Relaxed structures from a DFT study of interstitial H in amorphous Ga-Zn oxide (Ga:Zn = 2:1)

They can include metastable forms and reference structures, such as a clean host or a free molecule. Learned potentials proposed many of the starting structures, and made any amorphous part.

A periodic cell (Ga48HO96Zn24, charge -1), relaxed in HSE06:
169
Lattice="12.9388 0 0 0 12.9388 0 0 0 12.9388" pbc="T T T"
O 7.419 1.178 0.047
Zn 0.29 2.844 0.013
O 1.286 8.696 0.129
Ga 5.432 4.431 0.184
O 3.796 5.307 0.152
O 4.318 8.217 0.303
Zn 3.817 12.627 0.408
Ga 9.169 0.812 0.518
O 8.854 4.883 0.543
O 6.993 9.347 0.802
Ga 5.211 9.734 0.811
Zn 10.376 3.678 0.877
O 11.784 10.097 1.011
O 6.117 5.856 1.106
O 10.465 1.886 1.243
O 5.242 2.929 1.199
Ga 9.973 6.223 1.209
Ga 0.966 7.259 1.222
O 1.937 12.37 1.26
Ga 6.262 1.415 1.417
Ga 4.396 6.735 1.389
Ga 10.577 11.575 1.566
O 9.733 7.905 1.728
O 5.014 0.147 1.764
O 0.288 2.538 1.951
O 2.547 6.931 2.132
O 8.985 12.654 2.104
Zn 8.26 9.076 2.214
O 12.078 12.536 2.179
O 10.757 4.979 2.327
O 12.494 7.458 2.334
Ga 11.254 8.859 2.308
Ga 11.717 1.462 2.563
O 4.836 9.93 2.57
O 9.818 10.268 2.68
Ga 0.815 11.939 2.653
Zn 4.449 3.193 3.021
O 2.808 4.032 3.003
Zn 6.643 5.491 2.954
O 7.064 1.453 3.149
O 1.216 10.126 3.083
O 4.935 6.646 3.215
Zn 3.093 10.16 3.157
Ga 1.048 3.495 3.295
Ga 2.523 5.786 3.575
Ga 7.964 12.804 3.593
O 8.329 6.064 3.655
Zn 4.809 12.823 3.678
O 0.757 5.238 3.772
Ga 9.728 4.88 3.861
O 5.952 4.003 3.956
O 7.448 9.008 3.958
Ga 5.937 10.022 4.102
O 6.508 11.776 4.135
Zn 12.422 6.598 4.196
O 11.594 9.197 4.177
O 3.508 11.606 4.339
O 1.062 12.701 4.303
O 4.62 1.677 4.545
O 9.332 3.256 4.547
Zn 10.487 1.682 4.554
Ga 6.401 2.4 4.626
Ga 0.428 9.37 4.606
Zn 9.984 10.167 4.57
Ga 4.808 7.177 4.944
O 9.018 0.338 5.025
O 1.001 2.746 5.01
O 10.85 5.834 5.025
Zn 7.825 7.419 4.969
O 3.184 6.311 5.242
O 4.762 9.02 5.193
O 0.804 7.701 5.259
Ga 0.394 1.025 5.399
Ga 2.292 11.751 5.687
O 11.668 1.142 6.019
O 6.24 6.74 5.982
O 0.937 10.486 5.971
O 9.184 10.708 6.126
Zn 3.626 1.739 6.207
O 7.021 2.228 6.34
Zn 8.691 3.226 6.358
O 9.203 7.895 6.419
Ga 9.874 6.187 6.488
O 1.942 0.546 6.593
Ga 1.084 3.676 6.646
Ga 1.93 6.766 6.555
O 8.372 5.111 6.658
Ga 9.016 12.473 6.653
O 0.625 5.462 6.938
O 2.884 3.34 7.018
O 3.522 11.081 7.019
Zn 4.173 9.279 7.058
Ga 6.77 5.684 7.384
Ga 9.193 9.421 7.444
Zn 0.861 9.355 7.527
O 4.718 0.863 7.647
O 2.44 8.257 7.585
O 7.392 12.558 7.623
O 9.954 2.784 7.748
O 12.772 2.972 7.734
Ga 6.513 1.26 7.823
Ga 11.409 1.512 7.872
H 10.378 3.643 7.886
O 10.226 12.845 7.943
O 10.652 5.61 8.059
O 5.655 4.46 8.169
O 2.996 5.861 8.15
O 12.711 0.099 8.292
Ga 3.798 4.25 8.338
O 12.723 7.752 8.318
Ga 4.117 12.198 8.308
Ga 12.47 5.962 8.383
O 7.695 9.727 8.441
O 10.652 9.976 8.405
Ga 1.475 0.591 8.464
O 4.885 8.146 8.476
Ga 11.547 11.654 8.714
O 7.607 6.594 8.803
O 0.129 10.332 9.024
Ga 3.328 7.411 9.118
Ga 7.218 11.382 9.069
Zn 6.645 8.23 9.178
Ga 9.318 6.146 9.33
O 2.6 12.369 9.323
Ga 11.773 8.868 9.417
O 5.359 11.382 9.409
O 6.886 1.892 9.498
O 1.666 2.05 9.51
Zn 0.123 3.214 9.678
O 10.27 7.612 9.834
O 11.504 2.023 9.87
Zn 6.021 3.543 9.936
O 4.02 3.416 10.046
O 12.721 5.169 10.039
Zn 1.707 10.798 10.072
O 3.176 9.5 10.394
O 9.152 4.755 10.51
O 11.156 11.97 10.47
O 7.935 12.015 10.581
Zn 10.242 3.216 10.762
O 2.798 6.769 10.796
Ga 4.801 10.279 10.808
Zn 7.783 0.972 10.942
Ga 2.796 2.299 10.907
O 6.225 9.108 10.9
Ga 11.264 0.676 11.245
O 11.895 8.938 11.266
Zn 9.559 11.263 11.312
O 9.592 1.554 11.585
O 6.48 4.385 11.615
Ga 10.219 8.03 11.64
O 1.761 3.591 11.785
Ga 12.266 5.52 11.822
O 8.289 7.122 11.794
O 0.897 11.236 11.787
Ga 2.402 5.328 11.915
Ga 8.032 5.316 11.925
O 9.201 9.514 11.944
O 2.841 0.818 12.022
Zn 2.838 8.371 11.972
Ga 7.534 8.769 12.11
O 12.801 1.054 12.24
O 11.64 3.857 12.276
Ga 12.895 9.846 12.518
O 4.631 10.988 12.52
Ga 1.239 12.861 12.548
O 11.001 6.629 12.575
O 0.846 5.927 12.813
O 10.212 12.312 12.85

A periodic cell (Ga48O96Zn24), relaxed in r2SCAN:
168
Lattice="12.9388 0 0 0 12.9388 0 0 0 12.9388" pbc="T T T"
O 7.349 1.187 0.097
Zn 0.612 3.161 0.131
Ga 5.494 4.527 0.249
O 3.85 5.402 0.208
O 1.274 8.795 0.168
O 4.305 8.282 0.307
O 8.868 4.862 0.514
Zn 3.778 12.661 0.482
Ga 9.098 0.858 0.573
Zn 10.382 3.654 0.743
O 6.984 9.369 0.847
Ga 5.205 9.784 0.845
O 11.773 10.181 1.092
O 6.163 5.973 1.172
Ga 9.992 6.196 1.221
Ga 0.965 7.324 1.236
O 5.279 3.031 1.275
O 1.843 12.428 1.343
Ga 4.405 6.819 1.42
Ga 12.023 1.268 1.519
Ga 6.213 1.471 1.485
O 10.328 1.93 1.546
Ga 10.482 11.56 1.637
O 9.733 7.899 1.708
O 4.941 0.224 1.847
O 0.368 2.529 1.982
O 8.879 12.592 2.072
O 2.54 7.03 2.156
O 10.757 4.931 2.323
O 12.472 7.473 2.338
Ga 11.233 8.868 2.346
Zn 8.229 8.996 2.25
O 11.985 12.586 2.378
O 4.793 9.895 2.606
O 9.764 10.236 2.739
Ga 0.782 11.916 2.759
O 2.831 4.045 2.978
Zn 6.637 5.512 3
Zn 4.486 3.249 3.116
O 1.173 10.111 3.147
O 7.088 1.455 3.183
Zn 3.055 10.099 3.218
Ga 1.089 3.526 3.349
O 4.811 6.553 3.279
Ga 2.599 5.826 3.562
Ga 7.867 12.727 3.572
O 8.338 6.088 3.668
O 0.799 5.277 3.752
Zn 4.742 12.845 3.752
Ga 9.728 4.887 3.85
O 6.001 4.031 4.038
O 7.399 8.973 3.98
Ga 5.89 9.996 4.136
Zn 12.431 6.596 4.186
O 11.564 9.199 4.223
O 6.425 11.759 4.175
O 3.476 11.581 4.372
O 1.053 12.702 4.381
O 4.662 1.705 4.604
O 9.304 3.263 4.572
Zn 9.911 10.081 4.64
Zn 10.216 1.651 4.656
Ga 6.472 2.419 4.682
Ga 0.391 9.371 4.696
O 8.996 0.189 4.974
O 0.982 2.766 5.027
O 10.876 5.808 5.014
Ga 4.778 7.162 5.009
Zn 7.831 7.412 5.015
O 4.695 9.012 5.219
O 3.16 6.282 5.302
O 0.765 7.691 5.308
Ga 0.441 1.039 5.492
O 11.62 1.203 5.806
Ga 2.3 11.755 5.756
O 6.238 6.759 6.014
O 0.943 10.49 6.046
O 9.055 10.64 6.157
Zn 3.682 1.76 6.262
O 7.128 2.23 6.371
O 9.231 7.912 6.418
Zn 8.821 3.273 6.519
Ga 9.919 6.202 6.484
O 1.983 0.593 6.633
O 8.397 5.14 6.645
Ga 1.904 6.779 6.584
Ga 1.085 3.693 6.673
Ga 8.954 12.407 6.662
O 0.607 5.459 6.993
O 2.877 3.335 7.055
Zn 4.182 9.322 7.099
O 3.547 11.131 7.085
Ga 6.8 5.699 7.403
Ga 9.187 9.399 7.514
O 2.46 8.275 7.598
Zn 0.9 9.395 7.63
O 4.775 0.939 7.721
O 12.832 2.809 7.703
O 7.386 12.564 7.684
Ga 11.338 1.491 7.774
O 10.26 12.762 7.85
Ga 6.589 1.313 7.872
O 9.814 2.569 7.933
O 12.704 0.092 8.121
O 10.684 5.701 8.068
O 5.689 4.462 8.182
O 3.004 5.862 8.19
Ga 3.83 4.258 8.336
Ga 12.477 6.011 8.441
O 12.805 7.79 8.434
O 10.666 9.981 8.438
Ga 4.129 12.277 8.368
Ga 1.417 0.69 8.493
O 4.899 8.199 8.514
O 7.712 9.735 8.542
Ga 11.564 11.673 8.732
O 7.623 6.64 8.805
Ga 3.35 7.426 9.119
O 0.131 10.389 9.096
Ga 7.234 11.398 9.148
Zn 6.646 8.242 9.248
Ga 9.341 6.172 9.324
O 2.588 12.487 9.354
O 7.04 1.981 9.536
Ga 11.776 8.892 9.481
O 5.372 11.47 9.485
O 1.509 2.048 9.698
Zn 12.913 3.241 9.667
O 11.48 1.971 9.885
Zn 9.711 2.924 9.857
O 10.283 7.637 9.88
O 4.066 3.338 9.994
Zn 6.051 3.579 9.967
O 12.736 5.159 10.07
Zn 1.713 10.904 10.105
O 9.132 4.71 10.42
O 3.162 9.623 10.441
O 11.156 12.073 10.495
O 7.97 12.04 10.658
O 2.836 6.873 10.819
Ga 2.826 2.321 10.914
Ga 4.804 10.35 10.864
Zn 7.724 0.972 11.046
O 6.215 9.156 10.951
Ga 11.173 0.792 11.296
O 11.857 9.012 11.334
Zn 9.618 11.286 11.365
O 6.48 4.437 11.638
O 9.535 1.679 11.653
Ga 10.2 8.045 11.692
O 8.306 7.138 11.801
O 0.828 11.342 11.801
O 1.982 3.675 11.871
Ga 8.094 5.299 11.871
Ga 2.483 5.454 11.945
Ga 12.28 5.512 11.852
Zn 2.817 8.479 11.993
O 9.203 9.559 12.02
O 2.791 0.87 12.101
Ga 7.531 8.787 12.151
O 11.87 3.856 12.48
O 12.648 1.092 12.639
O 11.005 6.618 12.582
Ga 12.865 9.926 12.565
O 4.627 11.07 12.582
Ga 1.224 12.915 12.602
O 0.892 5.992 12.816
O 10.274 12.431 12.922
